Relaxed structures from a DFT study of a free-standing (001) film of 6 cation layers cut from polar orthorhombic (Pca21) HfO2; polar axis c, with 2 NH3 taken up on each face per 26 Å² cell, faces named by its polarization as cut

They can include metastable forms, forms that only their symmetry keeps from distorting, and reference structures, such as a clean host or a free molecule. Many lattices were held, and may come from another functional. Learned potentials proposed many of the starting structures, and made any amorphous part.

A film (12 H, 12 Hf, 4 N and 24 O atoms), relaxed in r2SCAN+rVV10:
52
Lattice="5.0147 0 0 0 5.2247 0 0 0 32" pbc="T T F"
H 1.613 0.803 6.986
H 3.405 3.417 6.987
H 1.417 2.274 7.7
H 3.599 4.887 7.701
N 1.903 1.382 7.763
H 2.928 1.49 7.832
N 3.114 3.994 7.763
H 2.089 4.102 7.833
O 4.458 1.544 8.768
O 0.56 4.156 8.768
Hf 0.96 0.681 9.769
Hf 4.057 3.294 9.769
O 2.443 1.997 10.6
O 2.574 4.609 10.6
O 0.032 2.072 11.205
O 4.986 4.684 11.205
Hf 3.538 0.759 12.033
Hf 1.479 3.372 12.033
O 2.958 2.495 13.075
O 2.06 5.107 13.076
O 4.56 0.672 13.816
O 0.457 3.285 13.815
Hf 3.97 2.418 14.856
Hf 1.048 5.03 14.856
O 2.473 1.098 15.735
O 2.545 3.71 15.735
O 0.037 1.193 16.264
O 4.981 3.805 16.264
Hf 1.463 2.485 17.144
Hf 3.555 5.097 17.144
O 2.965 1.618 18.184
O 2.054 4.23 18.185
O 0.449 2.409 18.923
O 4.567 5.02 18.924
Hf 3.986 1.531 19.967
Hf 1.031 4.143 19.967
O 2.479 0.218 20.795
O 2.538 2.83 20.795
O 0.067 0.293 21.4
O 4.95 2.905 21.4
Hf 1.55 1.608 22.231
Hf 3.468 4.22 22.231
O 3.066 0.745 23.232
O 1.951 3.357 23.232
H 4.597 0.799 24.168
N 0.606 0.908 24.237
H 0.421 3.412 24.167
N 4.411 3.52 24.237
H 1.092 0.016 24.3
H 3.926 2.628 24.3
H 0.897 1.486 25.014
H 4.121 4.098 25.014

A film (12 H, 12 Hf, 4 N and 24 O atoms), relaxed in r2SCAN+rVV10:
52
Lattice="5.0147 0 0 0 5.2247 0 0 0 32" pbc="T T F"
H 1.596 0.804 6.986
H 3.392 3.416 6.986
H 1.402 2.272 7.704
H 3.585 4.885 7.704
N 1.887 1.38 7.764
H 2.911 1.487 7.832
N 3.1 3.992 7.764
H 2.076 4.099 7.832
O 4.443 1.539 8.768
O 0.545 4.15 8.768
Hf 0.945 0.675 9.769
Hf 4.042 3.288 9.769
O 2.428 1.99 10.6
O 2.559 4.603 10.6
O 0.016 2.065 11.205
O 4.971 4.678 11.205
Hf 3.523 0.753 12.033
Hf 1.464 3.365 12.033
O 2.94 2.487 13.076
O 2.047 5.098 13.077
O 4.547 0.668 13.815
O 0.439 3.281 13.814
Hf 3.955 2.413 14.856
Hf 1.031 5.025 14.856
O 2.458 1.089 15.737
O 2.527 3.702 15.738
O 0.018 1.189 16.263
O 4.967 3.802 16.263
Hf 1.446 2.477 17.145
Hf 3.538 5.089 17.145
O 2.911 1.577 18.204
O 2.074 4.189 18.205
O 0.391 2.435 18.905
O 4.592 5.047 18.906
Hf 3.969 1.514 19.972
Hf 1.014 4.127 19.972
O 2.459 0.217 20.797
O 2.524 2.829 20.797
O 4.939 0.241 21.422
O 0.044 2.854 21.421
Hf 1.533 1.493 22.244
Hf 3.45 4.105 22.244
O 3.035 2.379 23.26
O 1.947 4.992 23.26
N 0.577 2.187 24.243
H 4.567 2.298 24.174
N 4.405 4.799 24.244
H 0.415 4.911 24.174
H 3.916 0.463 24.318
H 1.066 3.076 24.317
H 0.867 1.601 25.013
H 4.116 4.212 25.014

A film (12 H, 12 Hf, 4 N and 24 O atoms), relaxed in r2SCAN+rVV10:
52
Lattice="5.0147 0 0 0 5.2247 0 0 0 31.8" pbc="T T F"
H 1.586 0.82 6.995
H 3.392 3.433 6.995
H 1.395 2.288 7.716
H 3.582 4.901 7.717
N 1.88 1.395 7.773
H 2.904 1.502 7.839
N 3.098 4.007 7.774
H 2.073 4.114 7.84
O 4.437 1.552 8.779
O 0.542 4.164 8.779
Hf 0.941 0.69 9.779
Hf 4.037 3.302 9.779
O 2.424 2.007 10.61
O 2.555 4.619 10.61
O 0.013 2.081 11.215
O 4.966 4.693 11.215
Hf 3.52 0.769 12.043
Hf 1.459 3.382 12.043
O 2.942 2.508 13.083
O 2.038 5.12 13.084
O 4.538 0.68 13.828
O 0.442 3.293 13.828
Hf 3.95 2.43 14.865
Hf 1.032 5.042 14.866
O 2.527 3.721 15.746
O 2.456 1.108 15.75
O 0.017 1.206 16.272
O 4.967 3.818 16.276
Hf 1.441 2.494 17.154
Hf 3.546 5.109 17.159
O 2.928 1.618 18.206
O 2.066 4.216 18.206
O 0.419 2.43 18.931
O 4.576 5.055 18.925
Hf 3.944 1.556 19.983
Hf 1.031 4.154 19.974
O 2.462 0.221 20.805
O 2.52 2.841 20.926
O 5.014 0.315 21.38
O 4.985 2.935 21.406
Hf 1.452 1.549 22.26
Hf 3.546 4.24 22.29
O 2.7 0.512 23.34
N 2.232 3.103 23.586
H 1.528 3.755 23.936
H 4.185 1.15 24.002
O 4.767 4.161 23.981
N 0.11 1.541 24.129
H 0.027 2.526 24.405
H 2.637 2.635 24.386
H 4.216 4.516 24.683
H 0.619 0.986 24.805

A film (12 H, 12 Hf, 4 N and 24 O atoms), relaxed in r2SCAN+rVV10:
52
Lattice="5.0147 0 0 0 5.2247 0 0 0 31.9" pbc="T T F"
H 1.6 0.817 7
H 3.4 3.431 7
H 1.407 2.288 7.715
H 3.593 4.9 7.716
N 1.892 1.395 7.776
H 2.917 1.503 7.844
N 3.108 4.008 7.777
H 2.083 4.115 7.845
O 4.449 1.556 8.784
O 0.553 4.168 8.783
Hf 0.953 0.694 9.784
Hf 4.049 3.307 9.783
O 2.435 2.01 10.615
O 2.567 4.623 10.615
O 0.024 2.086 11.219
O 4.979 4.698 11.219
Hf 3.532 0.773 12.048
Hf 1.471 3.386 12.048
O 2.949 2.508 13.091
O 2.055 5.12 13.092
O 4.555 0.688 13.83
O 0.448 3.302 13.831
Hf 3.962 2.434 14.871
Hf 1.043 5.045 14.871
O 2.468 1.11 15.76
O 2.539 3.725 15.751
O 0.027 1.209 16.276
O 4.98 3.823 16.282
Hf 1.451 2.495 17.16
Hf 3.559 5.112 17.167
O 2.925 1.609 18.224
O 2.092 4.205 18.217
O 0.413 2.439 18.923
O 4.596 5.07 18.932
Hf 3.948 1.556 19.997
Hf 1.044 4.154 19.975
O 2.47 0.218 20.817
O 2.515 2.84 20.967
O 0.003 0.299 21.404
O 4.992 2.939 21.376
Hf 1.417 1.557 22.349
Hf 3.546 4.229 22.251
O 2.661 0.412 23.361
N 2.434 3.009 23.684
H 4.231 1.211 23.755
O 0.098 1.596 23.893
N 4.808 4.22 24.228
H 2.869 2.358 24.324
H 1.973 3.693 24.262
H 0.565 4.874 24.326
H 0.035 3.23 24.397
H 4.113 4.523 24.9

A film (12 H, 12 Hf, 4 N and 24 O atoms), relaxed in r2SCAN+rVV10:
52
Lattice="5.0147 0 0 0 5.2247 0 0 0 31.8" pbc="T T F"
H 1.607 0.805 7.005
H 3.404 3.418 7.005
H 1.413 2.274 7.723
H 3.596 4.887 7.723
N 1.899 1.382 7.782
N 3.111 3.994 7.783
H 2.923 1.489 7.851
H 2.087 4.101 7.851
O 4.454 1.543 8.786
O 0.556 4.155 8.787
Hf 0.956 0.68 9.787
Hf 4.053 3.292 9.788
O 2.439 1.995 10.618
O 2.571 4.608 10.619
O 0.028 2.07 11.223
O 4.983 4.683 11.223
Hf 3.535 0.758 12.052
Hf 1.475 3.37 12.052
O 2.952 2.492 13.094
O 2.059 5.104 13.096
O 4.558 0.673 13.834
O 0.451 3.286 13.833
Hf 3.964 2.418 14.874
Hf 1.045 5.03 14.874
O 2.469 1.097 15.757
O 2.539 3.707 15.759
O 0.028 1.195 16.283
O 4.979 3.807 16.28
Hf 1.451 2.483 17.169
Hf 3.555 5.095 17.162
O 2.92 1.583 18.225
O 2.076 4.21 18.218
O 0.408 2.436 18.929
O 4.589 5.039 18.93
Hf 3.966 1.516 19.988
Hf 1.054 4.145 19.99
O 2.542 2.847 20.808
O 2.485 0.224 20.943
O 0.001 0.252 21.414
O 0.012 2.868 21.397
Hf 1.471 1.594 22.266
Hf 3.568 4.125 22.309
O 2.677 2.685 23.363
N 2.283 0.092 23.617
H 4.194 2.011 24.008
O 4.807 4.215 23.986
H 1.592 4.651 23.967
N 0.116 1.614 24.124
H 0.034 0.627 24.394
H 2.677 0.57 24.415
H 4.255 3.892 24.703
H 0.632 2.166 24.795
